Relaxed structures from a DFT study of these cases:
- tetrakis(dimethylamido)hafnium adsorbed on a full inhibitor layer of aniline (bound by aniline + OH* → C6H6N* + H2O; 2.7 per nm²) on amorphous MoO3 with 4.1 OH per nm² (a model of molybdenum's native oxide)
- the reaction Hf(NMe2)4 → Hf(NMe2)3* + NMe2* (Hf(NMe2)4 = tetrakis(dimethylamido)hafnium) at a full inhibitor layer of aniline (bound by aniline + OH* → C6H6N* + H2O; 2.7 per nm²) on amorphous MoO3 with 4.1 OH per nm² (a model of molybdenum's native oxide)
- the reaction [C6H6N]* + Hf(NMe2)4 → NMe2* + [C6H6N]Hf(NMe2)3 (Hf(NMe2)4 = tetrakis(dimethylamido)hafnium) at a full inhibitor layer of aniline (bound by aniline + OH* → C6H6N* + H2O; 2.7 per nm²) on amorphous MoO3 with 4.1 OH per nm² (a model of molybdenum's native oxide)
- the reaction O-H* + Hf(NMe2)4 → O-Hf(NMe2)3* + HNMe2 (Hf(NMe2)4 = tetrakis(dimethylamido)hafnium) at a full inhibitor layer of aniline (bound by aniline + OH* → C6H6N* + H2O; 2.7 per nm²) on amorphous MoO3 with 4.1 OH per nm² (a model of molybdenum's native oxide)
- tetrakis(dimethylamido)hafnium adsorbed on a full inhibitor layer of aniline (bound by aniline + OH* → C6H6N* + H2O; 2.7 per nm²), less one molecule per cell, on amorphous MoO3 with 4.1 OH per nm² (a model of molybdenum's native oxide)
- the reaction O-H* + Hf(NMe2)4 → O-Hf(NMe2)3* + HNMe2 (Hf(NMe2)4 = tetrakis(dimethylamido)hafnium) at a full inhibitor layer of aniline (bound by aniline + OH* → C6H6N* + H2O; 2.7 per nm²), less one molecule per cell, on amorphous MoO3 with 4.1 OH per nm² (a model of molybdenum's native oxide)
- the reaction [C6H5N]H* + Hf(NMe2)4 → [C6H5N]Hf(NMe2)3* + HNMe2 (Hf(NMe2)4 = tetrakis(dimethylamido)hafnium) at a full inhibitor layer of aniline (bound by aniline + OH* → C6H6N* + H2O; 2.7 per nm²), less one molecule per cell, on amorphous MoO3 with 4.1 OH per nm² (a model of molybdenum's native oxide)

They can include metastable forms and reference structures, such as a clean host or a free molecule. Learned potentials proposed many of the starting structures, and made any amorphous part.

A slab (C32H50HfMo24N8O71), relaxed in r2SCAN+rVV10 with the first 43 atoms held:
186
Lattice="13 0 0 -6.5 11.2583 0 0 0 32.5" pbc="T T F"
O -2.151 4.494 6
O -0.95 9.185 7.229
O 8.567 1.091 7.396
Mo -2.117 4.834 7.626
O -1.539 6.527 7.747
O 6.435 5.624 7.984
O 9.152 5.327 8.115
O -0.499 4.087 8.322
O 10.257 3.019 8.43
O 5.813 8.746 8.506
O 2.169 2.164 8.592
O 3.189 4.625 8.637
Mo -1.074 8.255 8.609
O 0.763 7.199 8.722
Mo 8.963 1.84 8.828
O 2.924 8.847 8.979
O 7.749 3.328 9.081
Mo 7.602 5.463 9.164
O -2.623 8.65 9.317
O 4.824 2.537 9.488
Mo 2.947 3.269 9.6
O 0.022 9.267 9.84
O 9.829 0.616 9.915
O -0.38 1.605 9.937
O 7.693 7.056 9.885
Mo 1.635 8.255 9.87
Mo -0.291 3.282 9.985
O -5.095 9.765 10.029
O 7.378 1.193 10.089
Mo 6.277 8.704 10.109
O -2.503 11.09 10.23
Mo 6.331 2.698 10.397
O 1.331 3.843 10.587
O 6.424 4.612 10.554
O -1.199 6.78 10.633
O 5.244 7.024 10.683
O 5.21 9.742 10.908
Mo -3.538 9.984 10.949
O 9.081 5.018 10.977
O -1.529 3.874 11.064
O 2.178 7.141 11.236
O 3.85 4.557 11.278
O 2.118 9.838 11.312
O 2.934 2.047 11.475
Mo 9.082 0.238 11.635
O 9.145 2.433 11.709
Mo 4.883 5.781 11.897
O -2.721 8.565 11.981
O 6.039 2.49 12.068
Mo 9.673 4.048 12.287
Mo -1.521 7.208 12.262
O -4.104 10.878 12.35
O 7.11 8.38 12.514
O 10.375 0.141 12.687
O 0.135 7.766 12.747
O 7.622 0.537 12.874
O -2.113 5.674 12.91
O 6.138 5.148 13.03
O 3.911 6.71 13.089
Mo 2.776 1.665 13.171
Mo 1.986 7.279 13.217
O 4.659 0.749 13.279
O 0.872 1.887 13.402
O 11.131 3.046 13.551
O 8.575 4.355 13.61
Mo 6.267 1.156 13.895
O 3.372 3.069 13.879
O 1.565 5.987 14.221
Mo 7.174 8.377 14.247
O 2.298 8.662 14.157
O -1.896 7.752 14.432
Mo -0.616 2.216 14.473
O 6.497 2.807 14.621
O 7.119 6.689 14.837
O 2.749 0.613 14.931
Mo 6.68 4.727 14.879
O -4.321 9.027 14.876
O 5.825 9.294 15.001
O 11.771 0.71 15.185
O 6.407 0.141 15.267
H 3.109 9.626 15.466
O 5.174 4.926 15.597
H -1.281 10.442 15.724
O -0.127 3.175 15.792
Mo -2.32 7.961 16.096
O -2.068 9.972 16.109
O 7.742 4.604 16.283
O 10.051 3.346 16.389
H 2.239 7.535 16.393
N 3.445 9.916 16.391
Mo -3.887 10.919 16.437
O -3.347 6.421 16.472
Mo 5.305 10.414 16.646
O -5.643 10.825 16.593
O -0.939 7.564 16.961
H 11.85 1.586 17.345
Mo 9.612 4.705 17.288
C 2.165 8.074 17.329
H -4.708 8.521 17.336
H 6.991 2.377 17.388
C 2.711 9.359 17.442
N -3.788 8.935 17.468
H 5.4 1.608 17.572
H 5.949 4.452 17.597
H 5.181 6.699 17.619
O 3.126 0.686 17.675
H -0.914 4.399 17.705
H 6.883 0.671 17.812
N 11.777 0.717 17.872
O 5.615 9.371 17.926
C 6.42 1.653 17.981
H 3.651 4.873 17.963
H 6.875 6.544 18.142
N -1.675 4.825 18.236
H 0.89 2.221 18.273
H 1.14 6.498 18.329
C 5.843 6.293 18.391
C 1.557 7.49 18.428
N 5.707 4.833 18.508
H -1.413 9.362 18.695
C 2.591 10.053 18.653
H 2.988 11.058 18.719
H 4.201 3.387 18.786
C 4.297 4.473 18.752
O 8.617 4.521 18.776
C -3.53 8.982 18.87
C 12.494 0.802 19.067
C 0.596 1.658 19.154
H 0.679 4.35 19.279
H 5.582 6.757 19.343
N 6.432 1.999 19.391
H 7.405 8.666 19.379
C -2.248 9.224 19.371
C -1.29 5.179 19.516
C 1.459 8.168 19.639
H 9.553 2.001 19.705
H 3.989 4.892 19.712
C 1.968 9.46 19.74
C -4.591 8.807 19.765
H 6.366 0 20.036
H 4.795 0.809 20.008
C -0.007 4.826 19.968
Hf 7.205 3.724 20.066
H -3.133 6.165 20.059
H 4.808 10.597 20.103
C 12.149 0.016 20.174
C 5.863 0.96 20.216
C 1.339 1.727 20.321
H 2.216 2.364 20.36
C -2.168 5.819 20.404
H 0.975 7.693 20.485
C -2.043 9.284 20.74
H 1.887 10.012 20.671
C 9.729 2.201 20.768
H 10.715 2.688 20.852
C -4.371 8.875 21.134
H -1.041 9.457 21.113
H 7.519 6.258 21.205
H 5.977 1.202 21.278
H 9.812 1.227 21.277
N 8.671 3.008 21.335
C 0.363 5.047 21.281
C 12.87 0.128 21.35
C 0.972 0.976 21.431
N 6.166 4.68 21.529
H 1.352 4.75 21.614
C -3.098 9.119 21.63
C -1.792 6.014 21.723
H 5.925 6.779 21.762
H 7.792 8.757 21.811
C 6.683 5.985 21.866
H 4.717 3.278 22.08
C -0.534 5.627 22.173
H 6.074 10.8 22.213
H 1.548 1.036 22.346
H 4.23 4.963 22.328
C 5.081 4.264 22.379
H -2.489 6.491 22.4
C 8.916 3.256 22.734
H -2.926 9.175 22.699
H 9.857 3.807 22.895
H 7.068 6.03 22.898
H 8.099 3.833 23.17
H -0.252 5.786 23.207
H 9.006 2.311 23.296
H 5.384 4.205 23.437

A slab (C32H50HfMo24N8O71), relaxed in r2SCAN+rVV10 with the first 43 atoms held:
186
Lattice="13 0 0 -6.5 11.2583 0 0 0 32.5" pbc="T T F"
O -2.151 4.494 6
O -0.95 9.185 7.229
O 8.567 1.091 7.396
Mo -2.117 4.834 7.626
O -1.539 6.527 7.747
O 6.435 5.624 7.984
O 9.152 5.327 8.115
O -0.499 4.087 8.322
O 10.257 3.019 8.43
O 5.813 8.746 8.506
O 2.169 2.164 8.592
O 3.189 4.625 8.637
Mo -1.074 8.255 8.609
O 0.763 7.199 8.722
Mo 8.963 1.84 8.828
O 2.924 8.847 8.979
O 7.749 3.328 9.081
Mo 7.602 5.463 9.164
O -2.623 8.65 9.317
O 4.824 2.537 9.488
Mo 2.947 3.269 9.6
O 0.022 9.267 9.84
O 9.829 0.616 9.915
O -0.38 1.605 9.937
O 7.693 7.056 9.885
Mo 1.635 8.255 9.87
Mo -0.291 3.282 9.985
O -5.095 9.765 10.029
O 7.378 1.193 10.089
Mo 6.277 8.704 10.109
O -2.503 11.09 10.23
Mo 6.331 2.698 10.397
O 1.331 3.843 10.587
O 6.424 4.612 10.554
O -1.199 6.78 10.633
O 5.244 7.024 10.683
O 5.21 9.742 10.908
Mo -3.538 9.984 10.949
O 9.081 5.018 10.977
O -1.529 3.874 11.064
O 2.178 7.141 11.236
O 3.85 4.557 11.278
O 2.118 9.838 11.312
O 2.895 2.014 11.431
Mo 9.096 0.236 11.626
O 9.151 2.423 11.677
Mo 4.878 5.792 11.896
O -2.703 8.578 12.002
O 6.067 2.519 12.077
Mo 9.65 4.037 12.29
Mo -1.529 7.196 12.263
O -4.114 10.861 12.357
O 7.175 8.291 12.473
O 10.398 0.139 12.668
O 0.111 7.723 12.799
O 7.65 0.542 12.884
O -2.159 5.684 12.932
O 6.191 5.245 12.977
O 4.686 0.727 13.112
Mo 2.768 1.666 13.135
O 3.911 6.725 13.104
Mo 1.989 7.211 13.247
O 0.88 1.797 13.462
O 11.102 2.971 13.535
O 8.499 4.287 13.577
Mo 6.238 1.127 13.833
O 3.365 3.097 13.782
O 1.55 5.841 14.126
Mo 7.208 8.292 14.202
O 2.236 8.518 14.311
Mo -0.681 2.096 14.463
O 6.455 2.76 14.621
O -1.964 7.794 14.583
O 3.001 0.698 14.904
Mo 6.597 4.661 14.871
O 7.255 6.611 14.894
O -4.338 9.009 14.858
O 5.795 9.178 14.866
O 6.338 0.1 15.21
O 11.625 0.607 15.158
O 5.004 4.937 15.255
H 9.269 2.086 15.845
O -0.266 3.039 15.807
H 3.057 9.592 15.798
H -1.309 10.507 15.756
O 9.843 4.33 15.874
H 8.536 6.632 16.031
Mo -2.445 8.102 16.21
O -2.079 10.084 16.241
O -5.637 10.959 16.174
H 3.854 6.715 16.449
Mo -3.904 11.084 16.411
O 7.239 4.559 16.544
H 2.89 4.432 16.608
O -3.7 6.712 16.65
Mo 5.464 10.28 16.561
H 1.006 9.183 16.707
N 3.574 9.785 16.661
H 8.056 1.23 16.827
C 9.071 1.638 16.816
H 9.74 0.797 16.978
H 6.19 2.304 17.096
O -1.167 7.555 17.156
H 11.723 1.389 17.426
Mo 9.491 4.494 17.524
H -1.075 5.096 17.526
C 4.152 6.58 17.499
H -4.801 8.791 17.504
C 3.284 4.36 17.631
N -3.892 9.247 17.561
O 2.813 0.924 17.668
H 5.016 7.224 17.691
O 6.114 9.195 17.684
C 1.438 9.327 17.691
H 3.512 3.315 17.841
N 4.45 5.203 17.813
C 2.807 9.623 17.802
N 11.973 0.508 17.877
H 4.852 1.486 17.901
N 9.225 2.622 17.875
C 5.881 1.834 18.035
H 3.325 6.958 18.121
H 6.512 0.944 18.185
H 2.475 4.666 18.315
N -1.768 4.958 18.258
H -0.256 2.893 18.568
Hf 6.241 4.698 18.676
H 0.531 6.144 18.726
H -0.386 8.975 18.737
O 8.288 5.158 18.769
C 0.662 9.215 18.83
H -2.111 10.846 18.846
C -3.459 9.169 18.921
C -0.236 0.785 18.984
N 5.98 2.761 19.145
C 3.365 9.771 19.085
H 8.385 1.249 19.225
C 0.101 2.125 19.244
C 9.116 2.061 19.212
H 4.416 9.976 19.202
H 8.311 7.446 19.33
H 10.082 1.651 19.528
C -1.269 5.269 19.515
C -2.525 10.057 19.456
C -0.011 5.879 19.626
C -3.981 8.159 19.738
H 6.516 10.001 19.659
C -6.253 11.041 19.842
H 8.805 2.828 19.922
H 3.814 6.012 20.139
C 1.216 9.385 20.096
C 2.573 9.651 20.215
C 0.911 2.451 20.316
H 4.611 1.721 20.367
C 5.631 2.135 20.397
H 1.167 3.488 20.494
N 5.834 5.564 20.478
H 6.315 1.3 20.627
H 10.038 4.51 20.6
C -1.983 4.965 20.681
C -2.131 9.941 20.782
C 1.059 0.122 20.909
C 4.558 6.078 20.932
C 0.52 6.158 20.875
H 1.493 6.632 20.941
H 0.591 9.282 20.974
C -3.563 8.043 21.056
C 1.398 1.45 21.152
H 5.683 2.857 21.212
H 7.789 5.299 21.203
H 4.635 7.13 21.249
H 3.028 9.77 21.192
H -1.418 10.653 21.179
H -5.053 10.593 21.545
C 6.806 5.625 21.55
C -2.637 8.932 21.589
H -3.96 7.244 21.667
H 4.184 5.508 21.797
C -1.44 5.249 21.922
H 6.906 6.649 21.941
H 2.042 1.703 21.985
C -0.186 5.842 22.031
H 6.511 4.988 22.4
H -2.315 8.835 22.619
H -2.002 5 22.816
H 0.236 6.055 23.006

A slab (C32H50HfMo24N8O71), relaxed in r2SCAN+rVV10 with the first 43 atoms held:
186
Lattice="13 0 0 -6.5 11.2583 0 0 0 32.5" pbc="T T F"
O -2.151 4.494 6
O -0.95 9.185 7.229
O 8.567 1.091 7.396
Mo -2.117 4.834 7.626
O -1.539 6.527 7.747
O 6.435 5.624 7.984
O 9.152 5.327 8.115
O -0.499 4.087 8.322
O 10.257 3.019 8.43
O 5.813 8.746 8.506
O 2.169 2.164 8.592
O 3.189 4.625 8.637
Mo -1.074 8.255 8.609
O 0.763 7.199 8.722
Mo 8.963 1.84 8.828
O 2.924 8.847 8.979
O 7.749 3.328 9.081
Mo 7.602 5.463 9.164
O -2.623 8.65 9.317
O 4.824 2.537 9.488
Mo 2.947 3.269 9.6
O 0.022 9.267 9.84
O 9.829 0.616 9.915
O -0.38 1.605 9.937
O 7.693 7.056 9.885
Mo 1.635 8.255 9.87
Mo -0.291 3.282 9.985
O -5.095 9.765 10.029
O 7.378 1.193 10.089
Mo 6.277 8.704 10.109
O -2.503 11.09 10.23
Mo 6.331 2.698 10.397
O 1.331 3.843 10.587
O 6.424 4.612 10.554
O -1.199 6.78 10.633
O 5.244 7.024 10.683
O 5.21 9.742 10.908
Mo -3.538 9.984 10.949
O 9.081 5.018 10.977
O -1.529 3.874 11.064
O 2.178 7.141 11.236
O 3.85 4.557 11.278
O 2.118 9.838 11.312
O 2.932 2.024 11.415
Mo 9.059 0.245 11.627
O 9.113 2.441 11.675
Mo 4.884 5.778 11.898
O -2.716 8.57 12.006
O 6.037 2.492 12.065
Mo 9.675 4.035 12.274
Mo -1.516 7.214 12.262
O -4.107 10.856 12.351
O 7.122 8.361 12.531
O 10.371 0.182 12.661
O 0.126 7.78 12.777
O 7.61 0.532 12.87
O -2.127 5.705 12.935
Mo 2.705 1.679 13.114
O 6.079 5.125 13.108
O 3.914 6.723 13.077
O 0.77 1.696 13.211
Mo 2.009 7.339 13.223
O 4.599 0.824 13.278
O 11.06 2.987 13.53
O 8.571 4.353 13.589
O 3.145 3.148 13.802
Mo 6.233 1.152 13.88
O 2.336 8.753 14.111
Mo -0.681 2.036 14.336
O 1.591 6.1 14.287
Mo 7.152 8.378 14.265
O 6.493 2.773 14.613
O -1.928 7.846 14.599
O 2.688 0.711 14.89
Mo 6.728 4.692 14.874
O 7.207 6.668 14.902
O -4.385 9.071 14.964
O 5.794 9.279 14.955
O 11.613 0.61 15.173
O 6.338 0.12 15.253
O -0.025 3.007 15.537
H 3.002 9.673 15.703
H -1.394 10.59 15.729
O 5.386 4.905 15.834
H 8.45 6.715 15.98
H 1.591 7.886 16.132
O 8.065 4.384 16.233
Mo -2.534 8.197 16.178
O -2.198 10.174 16.161
Mo -3.988 11.201 16.493
O -3.754 6.737 16.563
N 3.48 9.705 16.61
O -5.758 11.139 16.565
Mo 5.301 10.417 16.696
O -2.004 4.714 16.798
H 6.25 2.308 17.022
C 1.934 7.91 17.155
O -1.34 7.729 17.259
Mo 9.451 4.501 17.422
C 2.905 8.85 17.542
H -4.903 8.975 17.55
O 3.017 1.061 17.641
N -3.951 9.331 17.617
H 7.579 1.331 17.68
H 10.818 1.308 17.656
H -0.583 3.097 17.727
H 0.716 6.266 17.738
O 5.955 9.28 17.761
C 6.633 1.819 17.928
N 11.503 0.619 17.978
C 1.446 6.994 18.07
H 5.901 1.038 18.183
O 9.61 2.865 18.175
H 5.089 3.862 18.388
C -0.15 2.554 18.556
H 7.784 7.014 18.577
H 7.004 5.42 18.679
H -1.556 9.941 18.719
C -0.547 1.231 18.803
C 3.313 8.888 18.888
N 6.787 2.773 19.012
C -3.627 9.42 19.001
H 1.199 4.128 19.07
N 9.065 5.421 19.105
C 7.753 6.074 19.128
H 4.006 9.652 19.209
C 0.856 3.128 19.316
C 5.513 3.396 19.291
H -2.802 7.19 19.305
C 1.88 7.016 19.393
C -2.334 9.718 19.439
H -1.893 5.692 19.536
H 4.768 2.654 19.622
H 7.383 8.926 19.617
C -2.847 6.186 19.72
C 0.049 0.525 19.849
C 2.802 7.977 19.796
C -4.61 9.133 19.954
H 6.226 10.77 20.048
Hf 8.616 2.797 20.088
H 5.612 4.153 20.07
H 1.491 6.302 20.11
H 6.67 0.403 20.174
H -1.73 3.528 20.178
H 7.458 6.281 20.16
H 1.255 10.256 20.235
C 1.448 2.419 20.357
C 1.032 1.121 20.626
N 8.649 0.85 20.722
C 1.01 11.218 20.708
H -2.986 6.264 20.8
H 3.118 8.025 20.832
C -2.035 9.663 20.793
H 2.235 2.872 20.949
N 10.583 3.319 20.901
H -1.021 9.851 21.115
H 3.46 10.513 21.14
H -0.267 4.831 21.316
C -4.303 9.091 21.306
H 1.49 0.559 21.43
H 10.634 0.875 21.421
C 9.733 0.269 21.492
N 7.666 3.698 21.718
C -3.008 9.344 21.735
H 0.679 10.999 21.736
H 6.37 2.041 21.854
H 8.747 5.477 21.967
H -5.083 8.854 22.022
C -1.921 3.703 22.113
C -0.761 4.506 22.225
H 7.008 5.613 22.318
C 6.608 2.965 22.382
H 5.684 3.56 22.442
C 7.889 4.951 22.382
H 9.462 0.179 22.557
H -2.754 9.292 22.787
H 9.566 2.676 23.247
C 10.457 3.288 23.315
H 6.891 2.709 23.415
H 8.09 4.802 23.455
C -0.255 4.864 23.46
H 0.635 5.482 23.514
C -2.022 3.647 24.543
C -0.877 4.439 24.632
H 10.488 3.306 25.448
H -0.479 4.721 25.598

A slab (C26H45HfMo24N7O72), relaxed in r2SCAN+rVV10 with the first 43 atoms held:
175
Lattice="13 0 0 -6.5 11.2583 0 0 0 30" pbc="T T F"
O -2.151 4.494 6
O -0.95 9.185 7.229
O 8.567 1.091 7.396
Mo -2.117 4.834 7.626
O -1.539 6.527 7.747
O 6.435 5.624 7.984
O 9.152 5.327 8.115
O -0.499 4.087 8.322
O 10.257 3.019 8.43
O 5.813 8.746 8.506
O 2.169 2.164 8.592
O 3.189 4.625 8.637
Mo -1.074 8.255 8.609
O 0.763 7.199 8.722
Mo 8.963 1.84 8.828
O 2.924 8.847 8.979
O 7.749 3.328 9.081
Mo 7.602 5.463 9.164
O -2.623 8.65 9.317
O 4.824 2.537 9.488
Mo 2.947 3.269 9.6
O 0.022 9.267 9.84
O 9.829 0.616 9.915
O -0.38 1.605 9.937
O 7.693 7.056 9.885
Mo 1.635 8.255 9.87
Mo -0.291 3.282 9.985
O -5.095 9.765 10.029
O 7.378 1.193 10.089
Mo 6.277 8.704 10.109
O -2.503 11.09 10.23
Mo 6.331 2.698 10.397
O 1.331 3.843 10.587
O 6.424 4.612 10.554
O -1.199 6.78 10.633
O 5.244 7.024 10.683
O 5.21 9.742 10.908
Mo -3.538 9.984 10.949
O 9.081 5.018 10.977
O -1.529 3.874 11.064
O 2.178 7.141 11.236
O 3.85 4.557 11.278
O 2.118 9.838 11.312
O 3.011 2.051 11.388
Mo 9.039 0.246 11.619
O 9.098 2.443 11.686
Mo 4.899 5.767 11.901
O -2.708 8.593 11.998
O 5.99 2.47 12.065
Mo 9.658 4.039 12.292
Mo -1.517 7.214 12.258
O -4.13 10.895 12.329
O 7.074 8.279 12.449
O 10.299 0.183 12.717
O 7.544 0.534 12.827
O 0.125 7.742 12.782
O -2.148 5.71 12.927
O 0.797 1.939 12.969
Mo 2.696 1.705 13.061
O 6.097 5.11 13.104
O 3.925 6.696 13.088
Mo 1.986 7.193 13.248
O 4.512 0.8 13.366
O 11.062 3.061 13.534
O 8.551 4.336 13.613
O 3.209 3.111 13.828
Mo 6.186 1.151 13.852
O 1.533 5.813 14.11
Mo -0.538 2.215 14.237
Mo 7.111 8.324 14.182
O 2.251 8.469 14.325
O -1.924 7.827 14.493
O 6.494 2.746 14.667
O -4.428 9.077 14.784
O 2.305 0.721 14.877
Mo 6.728 4.671 14.931
O 7.252 6.64 14.875
O 5.722 9.194 14.861
O 11.981 0.682 14.961
O 6.301 0.033 15.146
H 9.807 0.394 15.335
O 0.157 3.14 15.461
H -1.439 10.65 15.649
O 5.274 4.934 15.71
H 8.615 6.629 15.884
O -2.305 10.208 15.929
Mo -2.452 8.23 16.075
N 3.329 10.935 16.058
O 7.879 4.519 16.321
O 10.592 4.097 16.436
Mo -4.134 11.051 16.385
H 8.354 1.792 16.477
O -3.608 6.687 16.495
Mo 5.153 10.422 16.486
H -0.39 4.899 16.716
H 2.011 5.302 16.733
O -5.863 10.678 16.675
C 2.195 10.96 16.865
C 8.012 0.914 17.018
O -1.148 7.918 17.071
H 2.283 8.884 17.419
O -3.826 9.213 17.373
H -4.661 8.762 17.547
O 4.964 9.107 17.526
O 2.827 0.895 17.563
H 11.099 1.458 17.557
Mo 9.495 4.719 17.56
C 0.065 5.332 17.594
C 1.428 5.568 17.607
H 6.96 6.887 17.587
C 1.763 9.824 17.555
N 11.598 0.619 17.842
C 6.901 0.991 17.842
H 6.37 1.933 17.938
H 6.318 5.309 18.046
C 6.818 6.197 18.434
C 0.643 9.908 18.364
C -0.046 11.114 18.505
O 8.928 3.35 18.588
N -2.089 5.425 18.748
C -0.721 5.667 18.705
C 2.034 6.164 18.711
H 3.098 6.376 18.699
H -0.844 3.002 18.77
C 12.466 0.88 18.881
H 0.292 9.019 18.871
N 8.085 5.856 19.1
H 6.131 6.697 19.126
H -3.975 7.785 19.087
H -0.939 11.159 19.118
C -0.325 2.206 19.292
H 6.476 10.078 19.255
H 9.517 1.141 19.368
C -6.352 11.106 19.548
H -2.464 5.757 19.634
C -0.104 6.268 19.818
C 1.26 6.511 19.817
C 8.573 7.061 19.773
H 4.283 3.046 19.967
C 0.561 2.497 20.314
H 7.754 7.574 20.299
C 9.235 0.906 20.391
H 5.613 1.943 20.38
Hf 8.012 3.911 20.379
H 2.229 11.188 20.391
H -3.681 6.82 20.532
C 1.025 0.15 20.575
H 0.729 3.531 20.592
H 4.512 5.439 20.579
C 5.088 2.847 20.689
H -0.71 6.547 20.675
H 1.72 6.984 20.678
N 6.013 3.961 20.783
N 8.393 1.938 20.934
H 10.159 0.789 20.983
C 1.246 1.47 20.96
H -4.948 10.605 21.077
C 5.342 5.157 21.244
H 6.029 6.008 21.288
H 10.769 3.368 21.391
H 4.61 2.645 21.66
H 1.948 1.698 21.752
N 9.205 4.706 21.849
H 7.304 0.663 22.217
C 10.487 4.098 22.154
H -1.712 4.851 22.206
C 7.919 1.575 22.254
H 4.92 5.019 22.251
H 7.865 6.134 22.619
H 7.309 2.371 22.69
C 8.838 5.689 22.842
H 8.756 1.372 22.941
H -3.43 6.51 22.9
H 10.469 3.579 23.124
H 8.778 5.243 23.846

A slab (C26H45HfMo24N7O72), relaxed in r2SCAN+rVV10 with the first 43 atoms held:
175
Lattice="13 0 0 -6.5 11.2583 0 0 0 30" pbc="T T F"
O -2.151 4.494 6
O -0.95 9.185 7.229
O 8.567 1.091 7.396
Mo -2.117 4.834 7.626
O -1.539 6.527 7.747
O 6.435 5.624 7.984
O 9.152 5.327 8.115
O -0.499 4.087 8.322
O 10.257 3.019 8.43
O 5.813 8.746 8.506
O 2.169 2.164 8.592
O 3.189 4.625 8.637
Mo -1.074 8.255 8.609
O 0.763 7.199 8.722
Mo 8.963 1.84 8.828
O 2.924 8.847 8.979
O 7.749 3.328 9.081
Mo 7.602 5.463 9.164
O -2.623 8.65 9.317
O 4.824 2.537 9.488
Mo 2.947 3.269 9.6
O 0.022 9.267 9.84
O 9.829 0.616 9.915
O -0.38 1.605 9.937
O 7.693 7.056 9.885
Mo 1.635 8.255 9.87
Mo -0.291 3.282 9.985
O -5.095 9.765 10.029
O 7.378 1.193 10.089
Mo 6.277 8.704 10.109
O -2.503 11.09 10.23
Mo 6.331 2.698 10.397
O 1.331 3.843 10.587
O 6.424 4.612 10.554
O -1.199 6.78 10.633
O 5.244 7.024 10.683
O 5.21 9.742 10.908
Mo -3.538 9.984 10.949
O 9.081 5.018 10.977
O -1.529 3.874 11.064
O 2.178 7.141 11.236
O 3.85 4.557 11.278
O 2.118 9.838 11.312
O 2.983 2.043 11.426
Mo 9.026 0.253 11.619
O 9.083 2.442 11.683
Mo 4.882 5.782 11.895
O -2.7 8.592 12.002
O 5.994 2.472 12.063
Mo 9.662 4.036 12.287
Mo -1.511 7.218 12.258
O -4.106 10.878 12.349
O 7.192 8.317 12.383
O 10.307 0.193 12.691
O 0.135 7.766 12.763
O 7.543 0.533 12.868
O -2.14 5.717 12.933
O 6.142 5.17 13.048
Mo 2.682 1.672 13.099
O 0.771 1.789 13.068
O 3.915 6.696 13.093
Mo 1.977 7.212 13.247
O 4.555 0.806 13.408
O 11.072 3.028 13.5
O 8.568 4.348 13.609
Mo 6.211 1.192 13.905
O 3.154 3.096 13.86
O 1.518 5.84 14.122
Mo 7.206 8.383 14.117
Mo -0.609 2.131 14.283
O 2.258 8.494 14.312
O -1.84 7.829 14.529
O 6.456 2.846 14.621
O 5.802 9.269 14.721
O 7.281 6.699 14.817
O -4.332 9.094 14.779
O 2.417 0.686 14.929
Mo 6.702 4.755 14.882
O 11.804 0.675 15.108
O 6.373 0.203 15.297
O 0.115 3.087 15.458
O 5.232 5.06 15.623
H 9.593 0.263 15.834
H -1.37 10.656 15.772
H 8.671 6.626 15.858
O -2.208 10.18 16.044
Mo -2.384 8.191 16.118
O 10.507 4.079 16.223
O 7.813 4.599 16.268
N 3.3 10.659 16.334
Mo -4.085 10.993 16.423
H 1.974 5.116 16.459
H -0.467 5.168 16.477
O -3.554 6.652 16.469
Mo 5.201 10.291 16.5
O -5.823 10.632 16.626
O -1.121 7.79 17.135
H 6.374 2.936 17.249
H 2.712 8.193 17.175
C 2.291 10.301 17.228
O 5.158 8.809 17.303
H 4.617 3.162 17.384
C 1.456 5.148 17.41
C 0.07 5.17 17.413
O -3.775 9.149 17.411
H 8.14 1.083 17.47
Mo 9.507 4.613 17.475
O 2.798 0.833 17.631
H 5.332 1.562 17.623
H 7.139 7.125 17.614
H -4.595 8.683 17.617
C 2.13 8.976 17.644
C 8.007 0.057 17.793
C 5.484 2.634 17.807
H 6.254 5.629 17.824
H 11.094 1.077 18.01
N 11.677 0.247 18.076
O 8.816 3.201 18.309
C 6.883 6.35 18.352
C -0.628 5.183 18.625
C 2.167 5.174 18.605
H 3.252 5.166 18.59
C 1.211 8.683 18.634
N -2.021 5.093 18.683
C 0.611 11.012 18.807
N 8.067 5.711 18.937
H 1.066 7.655 18.935
C 12.636 0.354 19.07
H 6.272 6.829 19.124
H -0.509 2.496 19.212
N 5.655 2.909 19.223
H 6.526 9.498 19.166
C 0.46 9.696 19.227
H 6.546 0.555 19.269
H -3.747 7.428 19.426
C -0.034 1.606 19.611
H 3.582 2.832 19.628
H -2.326 5.285 19.633
C 6.792 10.472 19.561
C 0.094 5.238 19.83
C 1.48 5.226 19.816
H 4.432 1.325 19.921
Hf 7.367 3.771 19.89
C 8.659 6.638 19.908
C 4.531 2.419 19.996
H -0.255 9.454 20.005
H 10.353 3.009 20.329
H 4.772 5.293 20.415
H 7.875 7.11 20.511
H 10.1 1.293 20.637
C 0.92 1.71 20.608
H 9.308 6.118 20.622
C -5.253 10.589 20.558
H -0.444 5.255 20.774
H 2.026 5.257 20.752
H -4.754 9.699 20.924
C 9.874 2.303 21.013
H 1.173 2.688 20.997
H 4.645 2.689 21.048
C 1.57 0.576 21.086
N 8.451 2.539 21.094
C 5.257 5.496 21.372
N 6.513 4.78 21.478
H 5.387 6.588 21.461
H 7.963 0.594 21.763
H 2.325 0.664 21.858
C 7.814 1.648 22.04
H 10.36 2.4 21.995
H 6.739 1.838 22.084
H 4.56 5.198 22.172
C 7.119 5.024 22.769
H 8.049 4.463 22.866
H 7.341 6.092 22.927
H 8.218 1.781 23.055
H 6.45 4.72 23.59
